Relaxed point defects in ReSSe (P-1)

Each is one defect in a periodic cell, named by the atoms that it adds and removes. Nearby atoms may have rearranged, and its site needn't be the most stable one. Unless it was free, the lattice is the bulk crystal's, which may come from another functional.

One interstitial H atom (HRe20S20Se20, charge -1), loosely relaxed in r2SCAN+rVV10:
61
Lattice="4.9663 6.8783 6.1801 9.6775 -5.8117 0.0939 8.1 4.8235 -6.2974" pbc="T T T"
Se 15.339 1.4 -4.928
Se 12.231 1.523 -4.735
S 10.501 4.081 -4.594
S 7.326 4.505 -4.498
S 10.528 6.194 -1.775
Se 12.09 -2.08 -1.738
S 7.23 0.325 -1.721
S 13.799 0.483 -1.724
S 17.031 6.19 -1.735
S 4.056 0.549 -1.459
S 17.076 0.662 -1.487
S 10.562 0.766 -1.537
Se 8.855 3.334 -1.463
S 13.888 6.482 -1.545
Se 12.172 9.126 -1.5
Se 15.381 3.343 -1.42
Se 8.991 -2.38 -1.254
Se 5.769 3.466 -1.339
Se 12.261 3.535 -1.308
Se 18.74 3.501 -1.264
H 11.878 -3.581 -0.846
Re 8.706 1.114 -0.054
Re 12.004 6.914 -0.082
Re 18.521 6.924 -0.068
Re 9.179 7.071 -0.055
Re 13.563 -1.094 -0.028
Re 10.769 -0.946 -0.025
Re 15.225 1.141 0.006
Re 5.878 1.212 -0.01
Re 12.38 1.305 -0.022
Re 10.363 4.671 0
Re 16.866 4.678 0.05
Re 7.526 4.821 0.027
Re 15.675 7.069 -0.018
Re 13.647 10.425 0.014
Re 9.11 -4.642 0.095
Re 7.111 -1.183 0.062
Re 2.232 0.87 0.064
Re 14.029 4.829 0.056
Re 20.509 4.819 0.08
Re 4.279 -1.093 0.174
Se 3.964 2.416 1.187
Se 10.48 2.435 1.304
Se 13.771 8.203 1.293
Se 10.659 -3.244 1.437
Se 16.992 2.44 1.361
Se 7.362 2.591 1.444
Se 10.675 8.413 1.409
S 8.924 -0.575 1.526
Se 13.861 2.616 1.489
S 5.643 5.246 1.481
S 12.148 5.266 1.524
S 18.658 5.289 1.558
S 12.21 -0.275 1.699
S 9 5.546 1.714
S 5.78 -0.282 1.795
S 15.49 5.554 1.752
S 15.435 1.3 4.614
S 12.291 1.634 4.756
Se 10.56 4.323 4.812
Se 7.459 4.469 5

One interstitial H atom (HRe20S20Se20, atomic moments summing to 0.8 μB), loosely relaxed in r2SCAN+rVV10:
61
Lattice="4.9663 6.8783 6.1801 9.6775 -5.8117 0.0939 8.1 4.8235 -6.2974" pbc="T T T"
Se 15.328 1.396 -4.924
Se 12.223 1.53 -4.749
S 10.501 4.126 -4.638
S 7.335 4.506 -4.503
S 10.531 6.186 -1.77
Se 12.107 -2.089 -1.708
S 7.24 0.326 -1.712
S 13.77 0.463 -1.709
S 17.03 6.189 -1.745
S 13.884 6.472 -1.552
S 4.066 0.56 -1.471
S 10.568 0.729 -1.514
S 17.079 0.653 -1.482
Se 8.863 3.321 -1.451
Se 12.172 9.125 -1.499
Se 15.38 3.331 -1.425
Se 5.772 3.47 -1.323
Se 12.258 3.517 -1.295
Se 18.745 3.497 -1.265
Se 8.983 -2.379 -1.241
H 11.887 -3.545 -1.061
Re 12.007 6.912 -0.081
Re 18.516 6.925 -0.075
Re 9.182 7.068 -0.053
Re 13.565 -1.108 0.02
Re 10.757 -0.969 0.034
Re 2.225 0.92 0.045
Re 8.713 1.097 -0.033
Re 15.221 1.121 -0.001
Re 5.885 1.214 -0.007
Re 12.378 1.289 0.007
Re 10.365 4.668 0.009
Re 16.865 4.677 0.039
Re 7.533 4.816 0.037
Re 15.674 7.07 -0.031
Re 13.653 10.443 -0.006
Re 9.104 -4.635 0.093
Re 7.102 -1.184 0.07
Re 14.03 4.823 0.053
Re 20.514 4.822 0.079
Re 4.275 -1.079 0.151
Se 3.972 2.417 1.205
Se 10.481 2.43 1.318
Se 13.778 8.214 1.28
Se 16.987 2.441 1.35
Se 10.677 8.416 1.407
Se 10.635 -3.23 1.456
Se 7.367 2.589 1.452
Se 13.872 2.611 1.488
S 5.661 5.258 1.501
S 12.154 5.268 1.528
S 18.657 5.291 1.548
S 8.899 -0.574 1.56
S 12.209 -0.275 1.744
S 9.007 5.548 1.722
S 15.492 5.557 1.74
S 5.764 -0.285 1.793
S 15.432 1.31 4.6
S 12.288 1.633 4.752
Se 10.562 4.325 4.808
Se 7.457 4.475 4.984

One interstitial H atom (HRe40S40Se40, charge +1), loosely relaxed in r2SCAN+rVV10:
121
Lattice="-6.582 -11.6861 0.1314 -6.4247 -3.7883 12.5433 -8.0618 10.6196 -6.4054" pbc="T T T"
Se -7.344 7.175 -5.065
Se -10.637 1.33 -5.002
S -8.964 4.191 -4.799
S -12.259 -1.654 -4.722
S -12.113 4.46 -4.599
S -15.405 -1.384 -4.531
H -10.802 3.552 -2.851
S -12.219 0.26 -1.778
S -5.72 0.298 -1.766
S -8.917 6.159 -1.844
S -9.012 -5.543 -1.692
S -8.867 0.545 -1.575
S -12.157 -5.269 -1.5
Se -4.088 3.268 -1.498
Se -13.871 -2.595 -1.446
Se -7.378 -2.585 -1.433
Se -10.585 3.244 -1.399
Se -13.694 3.414 -1.369
Se -7.187 3.438 -1.365
Se -16.98 -2.422 -1.307
Se -10.49 -2.42 -1.289
Re -10.749 0.988 -0.089
Re -4.253 1.044 -0.08
Re -13.57 1.161 -0.062
Re -7.08 1.182 -0.06
Re -9.061 4.636 -0.073
Re -10.278 7.028 -0.121
Re -14.03 -4.805 -0.028
Re -7.54 -4.804 -0.008
Re -10.37 -4.661 0.019
Re -3.882 -4.638 0.034
Re -12.381 -1.243 0.002
Re -5.885 -1.218 0.015
Re -15.206 -1.092 0.034
Re -8.711 -1.084 0.042
Re -11.921 4.771 -0.019
Re -7.182 -10.485 0.098
Re -9.177 -7.061 0.087
Re -12.007 -6.914 0.113
Re -5.526 -6.908 0.132
Re -2.232 -1.056 0.058
Se -8.969 2.362 1.217
Se -12.254 -3.482 1.316
Se -5.766 -3.462 1.327
Se -9.062 -9.307 1.393
Se -12.072 2.519 1.383
Se -5.588 2.543 1.398
Se -5.685 -9.129 1.549
Se -15.363 -3.306 1.459
Se -8.871 -3.303 1.471
Se -2.388 -3.277 1.481
S -10.583 -0.635 1.516
S -4.099 -0.601 1.533
S -13.871 -6.452 1.587
S -7.391 -6.448 1.606
S -13.733 -0.355 1.717
S -7.242 -0.332 1.723
S -10.427 5.507 1.654
S -10.534 -6.179 1.798
S -13.822 -4.52 4.539
S -10.532 1.323 4.472
S -10.633 -10.344 4.617
S -7.339 -4.502 4.556
S -16.969 -4.249 4.734
S -10.485 -4.234 4.747
S -13.676 1.592 4.665
S -7.196 1.608 4.68
Se -15.383 4.274 4.717
S -7.297 -10.068 4.824
S -4.005 -4.21 4.765
Se -18.677 -1.573 4.786
Se -12.19 -1.556 4.8
Se -5.713 -1.537 4.815
Se -15.483 -7.398 4.867
Se -9.001 -7.381 4.881
Se -15.296 -1.391 4.937
Se -12.007 4.454 4.875
Se -12.106 -7.216 5.021
Se -8.817 -1.374 4.955
Re -15.542 2.055 6.138
Re -18.838 -3.796 6.207
Re -12.35 -3.779 6.222
Re -5.865 -3.763 6.24
Re -15.178 -3.638 6.249
Re -17.178 -0.212 6.229
Re -9.061 2.064 6.156
Re -11.89 2.206 6.183
Re -13.889 5.633 6.171
Re -9.159 -9.606 6.301
Re -11.99 -9.462 6.329
Re -13.986 -6.038 6.318
Re -7.503 -6.021 6.336
Re -16.817 -5.895 6.346
Re -8.697 -3.619 6.264
Re -10.696 -0.195 6.251
Re -13.523 -0.055 6.278
Re -7.044 -0.036 6.294
Re -10.797 -11.862 6.396
Re -10.332 -5.88 6.36
Se -13.871 -8.284 7.626
Se -7.387 -8.273 7.641
Se -10.579 -2.441 7.56
Se -4.099 -2.42 7.577
Se -13.683 -2.278 7.699
Se -7.204 -2.259 7.715
Se -16.976 -8.12 7.766
Se -10.494 -8.103 7.781
S -12.199 -5.425 7.835
S -8.91 0.42 7.77
S -9.01 -11.25 7.915
S -5.723 -5.404 7.861
S -15.343 -5.157 8.028
S -8.862 -5.138 8.044
S -12.052 0.688 7.961
S -12.154 -10.98 8.109
S -5.665 -3.467 10.799
S -8.952 -9.309 10.862
S -8.809 -3.199 10.989
S -12.097 -9.049 11.062
Se -13.72 -12.026 11.332
Se -10.427 -6.186 11.262
